Relaxed structures: Fm-3m HfO2(110) on Fd-3m Si(100)

5 cells of HfO2(110) on 6 of Si(100), with [1-11] along [01-3]; the film is strained by +2.3% and −3.6% in the plane and +1.8% along its normal. The learned potential PET-MAD placed the film on the substrate, for up to three pairs of terminations. DFT then relaxed up to 6 Å on each side of the interface, with the rest of the substrate held and the rest of the film rigid, and the same atoms of each slab alone.

The interface (12 H, 55 Hf, 110 O and 102 Si atoms), relaxed in r2SCAN+rVV10:
279
Lattice="3.8403 7.6806 0 -7.6806 7.6806 0 0 0 57.6" pbc="T T F"
H -1.918 5.5 6.957
H 1.923 5.5 6.957
H -5.758 9.34 6.957
H -1.918 9.34 6.957
H 1.923 9.34 6.957
H -1.918 13.18 6.957
H -1.926 3.691 8.107
H -5.766 7.531 8.107
H -1.926 7.531 8.107
H 1.915 7.531 8.107
H -5.766 11.371 8.107
H -1.926 11.371 8.107
Si -1.92 2.223 8.331
Si -5.761 6.063 8.331
Si -1.92 6.063 8.331
Si 1.92 6.063 8.331
Si -5.761 9.904 8.331
Si -1.92 9.904 8.331
Si -0.001 1.896 9.622
Si -3.842 5.736 9.622
Si -0.001 5.736 9.622
Si -3.842 9.576 9.622
Si -0.001 9.576 9.622
Si -3.842 13.416 9.622
Si 0 3.818 10.979
Si -3.84 7.658 10.979
Si 0 7.658 10.979
Si -3.84 11.499 10.979
Si 0 11.499 10.979
Si -3.84 15.339 10.979
Si -1.921 3.842 12.335
Si 1.92 3.842 12.335
Si -5.761 7.683 12.335
Si -1.921 7.683 12.335
Si 1.92 7.683 12.335
Si -1.921 11.523 12.335
Si -1.92 1.92 13.689
Si -5.76 5.76 13.689
Si -1.92 5.76 13.689
Si 1.92 5.76 13.689
Si -5.76 9.601 13.689
Si -1.92 9.601 13.689
Si 0 1.92 15.047
Si -3.84 5.76 15.047
Si 0 5.76 15.047
Si -3.84 9.601 15.047
Si 0 9.601 15.047
Si -3.84 13.441 15.047
Si 0 0 16.405
Si -3.84 3.84 16.405
Si 0 3.84 16.405
Si -3.84 7.681 16.405
Si 0 7.681 16.405
Si -3.84 11.521 16.405
Si -1.92 3.84 17.763
Si 1.92 3.84 17.763
Si -5.76 7.681 17.763
Si -1.92 7.681 17.763
Si 1.92 7.681 17.763
Si -1.92 11.521 17.763
Si -1.92 1.92 19.12
Si -5.76 5.76 19.12
Si -1.92 5.76 19.12
Si 1.92 5.76 19.12
Si -5.76 9.601 19.12
Si -1.92 9.601 19.12
Si 0 1.92 20.478
Si -3.84 5.76 20.478
Si 0 5.76 20.478
Si -3.84 9.601 20.478
Si 0 9.601 20.478
Si -3.84 13.441 20.478
Si 0 0 21.836
Si -3.84 3.84 21.836
Si 0 3.84 21.836
Si -3.84 7.681 21.836
Si 0 7.681 21.836
Si -3.84 11.521 21.836
Si -1.92 3.84 23.194
Si 1.92 3.84 23.194
Si -5.76 7.681 23.194
Si -1.92 7.681 23.194
Si 1.92 7.681 23.194
Si -1.92 11.521 23.194
Si -1.92 1.92 24.551
Si -5.76 5.76 24.551
Si -1.92 5.76 24.551
Si 1.92 5.76 24.551
Si -5.76 9.601 24.551
Si -1.92 9.601 24.551
Si 0.017 1.918 25.925
Si -3.844 5.705 25.907
Si 0.013 5.841 25.907
Si -3.863 9.546 25.903
Si -3.862 13.439 25.862
Si 0.018 9.616 25.959
Si 0.05 3.912 27.196
Si -3.81 11.511 27.173
Si -3.918 7.6 27.255
Si -3.822 15.31 27.269
Si -3.79 3.842 27.359
Si 0.063 7.721 27.372
Si -1.983 7.704 28.504
Si -5.71 11.513 28.536
Si -1.776 3.892 28.646
Si -1.967 11.499 28.597
Si -5.811 7.513 28.722
Si 2.043 7.712 28.793
Si -2.635 9.573 29.645
Si -6.227 9.588 29.703
Si -0.919 2.045 29.9
Si 2.54 5.662 29.915
Si -1.881 5.883 29.901
Si -2.65 13.23 30.051
O -3.407 5.624 30.597
O 1.735 5.843 31.46
O -1.07 2.058 31.643
O -2.173 12.677 31.683
Hf -2.746 10.445 32
Hf -0.276 6.157 32.108
O 0.515 8.02 32.129
Hf -3.74 4.543 32.169
O -6.947 7.536 32.194
Hf 2.518 7.762 32.227
O -0.685 10.373 32.172
O -1.681 4.583 32.345
O -3.734 8.547 32.254
Hf -5.63 9.221 32.261
O -4.72 11.05 32.316
Hf -1 3.181 33.643
O -4.29 5.856 33.591
O -1.299 7.239 33.558
O 0.985 2.621 33.713
Hf -2.544 13.886 33.676
O 2.904 6.444 33.834
Hf -0.139 9.136 33.775
O 0.264 5.064 33.861
O -3.115 3.452 34.013
Hf -3.233 7.626 34.032
O 2.092 8.9 33.963
O -2.26 9.596 33.979
Hf -5.363 11.993 34.029
O -5.368 8.073 34.09
O -3.273 12.042 34.173
O 0.556 7.625 35.602
O -4.834 10.702 35.628
O -1.206 3.8 35.706
O -2.465 6.123 35.666
O -6.752 6.807 35.714
Hf -0.376 5.831 35.815
Hf 2.627 7.44 35.768
O -3.586 8.449 35.85
O -0.522 9.906 35.797
Hf -2.673 10.595 35.765
O -0.137 1.464 35.94
Hf -3.448 4.285 35.879
O 1.784 5.334 35.853
Hf -5.853 8.894 35.898
O -1.565 12.271 35.908
Hf -0.823 2.862 37.623
O -2.944 3.264 37.624
O 0.128 4.8 37.624
O -4.078 5.532 37.623
O -1.006 7.068 37.623
Hf -3.127 7.47 37.623
O -5.249 7.872 37.624
O 2.067 8.604 37.623
Hf -0.055 9.006 37.623
O -2.176 9.408 37.624
O -6.382 10.141 37.623
O -3.31 11.677 37.623
Hf -5.431 12.078 37.623
Hf -2.359 13.614 37.623
O -4.48 14.017 37.624
O -0.256 1.728 39.437
O -1.39 3.996 39.437
Hf -3.511 4.398 39.436
O 1.683 5.532 39.437
Hf -0.439 5.934 39.436
O -2.56 6.336 39.437
O -6.766 7.068 39.437
Hf 2.633 7.47 39.436
O 0.512 7.872 39.437
O -3.694 8.604 39.437
Hf -5.815 9.006 39.436
O -0.622 10.141 39.437
Hf -2.743 10.542 39.436
O -4.864 10.945 39.437
O -1.792 12.481 39.437
Hf -0.823 2.862 41.25
Hf -3.127 7.47 41.25
Hf -0.055 9.006 41.25
Hf -5.431 12.078 41.25
Hf -2.359 13.614 41.25
O -2.944 3.264 41.25
O 0.128 4.8 41.25
O -4.078 5.532 41.25
O -1.006 7.068 41.25
O -5.249 7.872 41.25
O 2.067 8.604 41.25
O -2.176 9.408 41.25
O -6.382 10.141 41.25
O -3.31 11.677 41.25
O -4.48 14.017 41.25
O -0.256 1.728 43.064
O -1.39 3.996 43.064
Hf -3.511 4.398 43.063
O 1.683 5.532 43.064
Hf -0.439 5.934 43.063
O -2.56 6.336 43.064
O -6.766 7.068 43.064
Hf 2.633 7.47 43.063
O 0.512 7.872 43.064
O -3.694 8.604 43.064
Hf -5.815 9.006 43.063
O -0.622 10.141 43.064
Hf -2.743 10.542 43.063
O -4.864 10.945 43.064
O -1.792 12.481 43.064
Hf -0.823 2.862 44.877
O -2.944 3.264 44.877
O 0.128 4.8 44.877
O -4.078 5.532 44.877
O -1.006 7.068 44.877
Hf -3.127 7.47 44.877
O -5.249 7.872 44.877
O 2.067 8.604 44.877
Hf -0.055 9.006 44.877
O -2.176 9.408 44.877
O -6.382 10.141 44.877
O -3.31 11.677 44.877
Hf -5.431 12.078 44.877
Hf -2.359 13.614 44.877
O -4.48 14.017 44.877
O -0.149 1.518 46.635
Hf -3.5 4.38 46.551
Hf -0.428 5.916 46.551
O -2.453 6.126 46.635
Hf 2.644 7.452 46.551
O 0.619 7.662 46.635
Hf -5.805 8.988 46.551
Hf -2.732 10.524 46.551
O -4.758 10.734 46.635
O -1.685 12.271 46.635
O -1.303 3.821 46.796
O 1.769 5.357 46.796
O -6.68 6.893 46.796
O -3.607 8.429 46.796
O -0.535 9.965 46.796
O -3.283 3.942 48.588
O -0.211 5.478 48.588
O 2.862 7.014 48.588
O -5.587 8.55 48.588
O -2.515 10.086 48.588
O 0.927 3.207 48.708
O -4.45 6.279 48.708
O -1.378 7.815 48.708
O 1.695 9.351 48.708
O -3.682 12.423 48.708
Hf -1.123 3.465 48.948
Hf 1.949 5.001 48.948
Hf -6.5 6.538 48.948
Hf -3.428 8.074 48.948
Hf -0.355 9.61 48.948
Hf -3.836 5.047 50.198
Hf -0.764 6.583 50.198
Hf 2.308 8.119 50.198
Hf -6.14 9.655 50.198
Hf -3.068 11.191 50.198
O -1.721 4.657 50.502
O 1.351 6.193 50.502
O -7.098 7.729 50.502
O -4.025 9.265 50.502
O -0.953 10.802 50.502
O -0.515 2.247 50.592
O -2.82 6.855 50.592
O 0.253 8.391 50.592
O -5.124 11.463 50.592
O -2.051 13 50.592

The strained slab of Fm-3m HfO2(110) alone (55 Hf and 110 O atoms), relaxed in r2SCAN+rVV10:
165
Lattice="3.8403 7.6806 0 -7.6806 7.6806 0 0 0 32" pbc="T T F"
O -0.599 2.178 6.675
O -2.904 6.787 6.675
O 0.169 8.322 6.675
O -5.208 11.395 6.675
O -2.135 12.931 6.675
O -1.802 4.583 6.761
O 1.27 6.119 6.761
O -7.178 7.656 6.761
O -4.106 9.191 6.761
O -1.034 10.728 6.761
Hf -3.917 4.973 7.061
Hf -0.845 6.509 7.061
Hf 2.227 8.046 7.061
Hf -6.221 9.582 7.061
Hf -3.149 11.118 7.061
Hf -1.202 3.383 8.31
Hf 1.871 4.919 8.31
Hf -3.506 7.991 8.31
Hf -0.434 9.527 8.31
Hf -2.738 14.136 8.31
O 0.851 3.118 8.56
O -4.526 6.19 8.56
O -1.453 7.727 8.56
O 1.619 9.263 8.56
O -3.757 12.335 8.56
O -3.358 3.855 8.663
O -0.286 5.391 8.663
O 2.787 6.928 8.663
O -5.662 8.464 8.663
O -2.59 10 8.663
O -1.385 3.748 10.465
O 1.688 5.284 10.465
O -6.761 6.821 10.465
O -3.689 8.357 10.465
O -0.617 9.893 10.465
O -0.234 1.447 10.614
O -2.538 6.055 10.614
O 0.534 7.591 10.614
O -4.842 10.664 10.614
O -1.77 12.2 10.614
Hf -3.585 4.31 10.689
Hf -0.513 5.846 10.689
Hf 2.559 7.382 10.689
Hf -5.889 8.918 10.689
Hf -2.817 10.455 10.688
Hf -0.909 2.797 12.374
O -3.03 3.199 12.374
Hf 2.163 4.333 12.374
O 0.042 4.735 12.374
O -4.164 5.467 12.374
O 3.114 6.271 12.374
O -1.091 7.003 12.374
Hf -3.213 7.405 12.374
O -5.334 7.807 12.374
O 1.981 8.54 12.374
Hf -0.141 8.941 12.374
O -2.262 9.343 12.374
O -6.468 10.076 12.374
O -3.396 11.612 12.374
Hf -2.445 13.549 12.374
O -0.342 1.663 14.188
O -1.475 3.931 14.187
Hf -3.597 4.333 14.187
O 1.597 5.467 14.187
Hf -0.525 5.869 14.187
O -2.646 6.271 14.188
O -6.852 7.003 14.187
Hf 2.548 7.405 14.187
O 0.426 7.807 14.188
O -3.78 8.54 14.187
Hf -5.901 8.941 14.187
O -0.707 10.076 14.187
Hf -2.829 10.477 14.187
O -4.95 10.88 14.188
O -1.878 12.416 14.188
Hf -0.909 2.797 16
O -3.03 3.199 16.001
Hf 2.163 4.333 16
O 0.042 4.735 16.001
O -4.164 5.467 16.001
O 3.114 6.271 16.001
O -1.091 7.003 16.001
Hf -3.213 7.405 16
O -5.334 7.807 16.001
O 1.981 8.54 16.001
Hf -0.141 8.941 16
O -2.262 9.343 16.001
O -6.468 10.076 16.001
O -3.396 11.612 16.001
Hf -2.445 13.549 16
O -0.342 1.663 17.814
O -1.475 3.931 17.814
Hf -3.597 4.333 17.814
O 1.597 5.467 17.814
Hf -0.525 5.869 17.814
O -2.646 6.271 17.814
O -6.852 7.003 17.814
Hf 2.548 7.405 17.814
O 0.426 7.807 17.814
O -3.78 8.54 17.814
Hf -5.901 8.941 17.814
O -0.707 10.076 17.814
Hf -2.829 10.477 17.814
O -4.95 10.88 17.814
O -1.878 12.416 17.814
Hf -0.909 2.797 19.627
O -3.03 3.199 19.628
Hf 2.163 4.333 19.627
O 0.042 4.735 19.628
O -4.164 5.467 19.628
O 3.114 6.271 19.628
O -1.091 7.003 19.628
Hf -3.213 7.405 19.627
O -5.334 7.807 19.628
O 1.981 8.54 19.628
Hf -0.141 8.941 19.627
O -2.262 9.343 19.628
O -6.468 10.076 19.628
O -3.396 11.612 19.628
Hf -2.445 13.549 19.627
Hf -3.586 4.314 21.302
Hf -0.514 5.851 21.302
Hf 2.558 7.387 21.302
Hf -5.89 8.923 21.302
Hf -2.818 10.459 21.302
O -0.235 1.453 21.386
O -2.539 6.061 21.386
O 0.533 7.597 21.386
O -4.843 10.669 21.386
O -1.771 12.206 21.386
O -1.389 3.756 21.547
O 1.683 5.292 21.547
O -6.765 6.828 21.547
O -3.693 8.364 21.547
O -0.621 9.9 21.547
O -3.369 3.877 23.338
O -0.296 5.413 23.338
O 2.776 6.949 23.338
O -5.673 8.485 23.338
O -2.6 10.021 23.338
O 0.841 3.142 23.458
O -4.536 6.214 23.458
O -1.463 7.75 23.458
O 1.609 9.286 23.458
O -3.768 12.358 23.458
Hf -1.209 3.4 23.699
Hf 1.863 4.936 23.699
Hf -3.513 8.009 23.699
Hf -0.441 9.545 23.699
Hf -2.745 14.153 23.699
Hf -3.922 4.982 24.949
Hf -0.85 6.518 24.949
Hf 2.222 8.054 24.949
Hf -6.226 9.59 24.949
Hf -3.154 11.126 24.949
O -0.601 2.182 25.343
O -1.807 4.592 25.252
O 1.265 6.128 25.252
O -2.905 6.79 25.343
O -7.184 7.664 25.252
O 0.167 8.326 25.343
O -4.111 9.2 25.252
O -1.039 10.737 25.252
O -5.21 11.398 25.343
O -2.137 12.935 25.343
